Relaxed structures: P-3m1 Ta2C(01-11) on Fm-3m Cu(100)

4 cells of Ta2C(01-11) on 11 of Cu(100), with [1-213] along [01-3]; the film is strained by +3.9% and −3.3% in the plane and +0.3% along its normal. The learned potential PET-MAD placed the film on the substrate, for up to three pairs of terminations. DFT then relaxed up to 6 Å on each side of the interface, with the rest of the substrate held and the rest of the film rigid, and the same atoms of each slab alone.

The interface (20 C, 77 Cu and 40 Ta atoms), relaxed in r2SCAN+rVV10:
137
Lattice="2.5239 5.0479 0 -10.0957 7.5718 0 0 0 35.84" pbc="T T F"
Cu -2.524 2.523 6.781
Cu 0 2.523 6.781
Cu -5.048 5.047 6.781
Cu -2.524 5.047 6.781
Cu 0 5.047 6.781
Cu 2.524 5.047 6.781
Cu -7.572 7.571 6.781
Cu -5.048 7.571 6.781
Cu -2.524 7.57 6.781
Cu -7.572 10.095 6.781
Cu -5.048 10.095 6.781
Cu -1.263 1.261 8.498
Cu -3.787 3.785 8.498
Cu -1.263 3.784 8.498
Cu 1.261 3.784 8.498
Cu -6.31 6.308 8.498
Cu -3.787 6.308 8.498
Cu -1.263 6.308 8.498
Cu -8.834 8.832 8.498
Cu -6.31 8.832 8.498
Cu -3.787 8.832 8.498
Cu -6.31 11.356 8.498
Cu 0.001 0.001 10.276
Cu -2.523 2.525 10.276
Cu 0.001 2.525 10.276
Cu -5.047 5.049 10.276
Cu -2.523 5.049 10.276
Cu 0.001 5.049 10.276
Cu -7.571 7.573 10.276
Cu -5.047 7.573 10.276
Cu -2.523 7.573 10.276
Cu -7.571 10.097 10.276
Cu -5.047 10.097 10.276
Cu -1.262 1.262 12.03
Cu -3.786 3.786 12.03
Cu -1.262 3.786 12.03
Cu 1.262 3.786 12.03
Cu -6.31 6.31 12.03
Cu -3.786 6.31 12.03
Cu -1.262 6.31 12.03
Cu -8.834 8.834 12.03
Cu -6.31 8.834 12.03
Cu -3.786 8.834 12.03
Cu -6.31 11.358 12.03
Cu -7.556 7.567 13.748
Cu -7.617 10.103 13.721
Cu -4.962 10.098 13.729
Cu -0.084 2.562 13.78
Cu -4.975 5.022 13.841
Cu 2.445 5.059 13.766
Cu -4.969 7.547 13.762
Cu -2.546 2.524 13.875
Cu -2.507 5.061 13.905
Cu -0.044 5.091 13.873
Cu -2.494 7.563 13.859
Cu -6.224 8.867 15.325
Cu -6.316 11.314 15.347
Cu -8.936 8.861 15.381
Cu -6.212 6.32 15.504
Cu 1.211 3.752 15.56
Cu -1.256 1.216 15.747
Cu -1.277 3.746 15.684
Cu -3.803 3.78 15.723
Cu -3.762 6.407 15.704
Cu -3.789 8.898 15.652
Cu -1.233 6.354 15.818
Cu -7.625 7.656 16.825
Cu -7.411 9.96 17.071
Cu -7.431 12.281 17.325
Cu -5.336 8.025 17.43
Cu 0.358 2.195 17.52
Cu 0.002 4.817 17.494
Cu -2.627 5.072 17.455
Cu -5.13 5.237 17.467
Cu -5.078 10.464 17.452
Cu -2.277 2.541 17.604
Cu -2.655 7.766 17.559
Ta -7.803 7.501 19.324
Ta 1.659 5.617 19.458
Ta -1.423 6.175 19.451
Ta -4.564 6.75 19.498
C -5.909 8.504 19.515
C -9.098 9.264 19.522
C -2.158 2.285 19.603
C -2.766 7.876 19.596
Ta -7.21 10.351 19.747
Ta -0.332 3.434 19.81
Ta -3.491 4.008 19.784
Ta -4.064 9.635 19.773
Ta -5.978 8.346 21.739
Ta -9.115 8.989 21.735
Ta -2.185 2.044 21.783
Ta -2.812 7.707 21.789
C -0.332 3.188 21.938
C -3.494 3.813 21.931
C -4.13 9.484 21.924
C -7.276 10.13 21.902
Ta 1.517 4.348 22.149
Ta -7.947 6.234 22.128
Ta -1.649 4.979 22.156
Ta -4.8 5.597 22.155
Ta -0.39 2.905 24.087
Ta -3.545 3.536 24.087
Ta -4.176 9.215 24.087
Ta -7.331 9.846 24.087
C 1.456 4.055 24.3
C -1.699 4.686 24.3
C -4.854 5.317 24.3
C -5.485 10.996 24.3
Ta 0.147 5.838 24.513
Ta -3.008 6.469 24.513
Ta -6.163 7.1 24.513
Ta -9.318 7.731 24.513
Ta 1.395 3.798 26.466
Ta -1.76 4.429 26.466
Ta -4.915 5.06 26.466
Ta -5.546 10.739 26.466
C 0.09 5.579 26.671
C -3.065 6.21 26.671
C -6.22 6.841 26.671
C -9.375 7.472 26.671
Ta -0.584 1.683 26.822
Ta -1.215 7.362 26.822
Ta -4.37 7.993 26.822
Ta -7.525 8.624 26.822
Ta 0.052 5.422 28.769
Ta -3.103 6.053 28.769
Ta -6.258 6.684 28.769
Ta -9.413 7.315 28.769
C -0.622 1.492 29.099
Ta 1.224 2.564 29.077
Ta -1.93 3.196 29.077
Ta -5.085 3.827 29.077
C -1.253 7.171 29.099
C -4.407 7.802 29.099
C -7.562 8.433 29.099
Ta -5.716 9.505 29.077

The strained slab of P-3m1 Ta2C(01-11) alone (20 C and 40 Ta atoms), relaxed in r2SCAN+rVV10:
60
Lattice="2.5239 5.0479 0 -10.0957 7.5718 0 0 0 23.04" pbc="T T F"
Ta -0.827 0.631 6.714
C -2.13 2.374 6.68
Ta -1.458 6.31 6.714
Ta -4.613 6.941 6.714
Ta -7.768 7.572 6.714
C -2.761 8.053 6.68
C -5.916 8.684 6.68
C -9.071 9.315 6.68
Ta -0.28 3.479 7.045
Ta -3.435 4.109 7.045
Ta -4.066 9.788 7.045
Ta -7.221 10.419 7.045
Ta -2.168 2.115 8.969
Ta -2.799 7.794 8.969
Ta -5.954 8.425 8.969
Ta -9.109 9.056 8.969
C -0.321 3.27 9.164
C -3.476 3.901 9.164
C -4.107 9.58 9.164
C -7.262 10.211 9.164
Ta 1.53 4.426 9.375
Ta -1.625 5.057 9.375
Ta -4.78 5.688 9.375
Ta -7.935 6.319 9.375
Ta -0.374 2.986 11.308
Ta -3.529 3.617 11.308
Ta -4.16 9.296 11.308
Ta -7.315 9.927 11.308
C 1.472 4.136 11.521
C -1.683 4.767 11.521
C -4.838 5.398 11.521
C -7.993 6.029 11.521
Ta 0.163 5.919 11.734
Ta -2.992 6.55 11.734
Ta -6.147 7.181 11.734
Ta -9.302 7.812 11.734
Ta 1.41 3.879 13.688
Ta -1.745 4.51 13.688
Ta -4.9 5.141 13.688
Ta -5.531 10.82 13.688
C 0.106 5.66 13.892
C -3.049 6.291 13.892
C -6.204 6.922 13.892
C -9.359 7.553 13.892
Ta -0.568 1.764 14.043
Ta -1.199 7.443 14.043
Ta -4.354 8.074 14.043
Ta -7.509 8.705 14.043
Ta 0.068 5.503 15.99
Ta -3.087 6.134 15.99
Ta -6.242 6.765 15.99
Ta -9.397 7.396 15.99
C -0.606 1.573 16.32
Ta 1.24 2.645 16.298
Ta -1.915 3.276 16.298
Ta -5.07 3.907 16.298
C -1.237 7.252 16.32
C -4.392 7.883 16.32
C -7.547 8.514 16.32
Ta -5.701 9.586 16.298
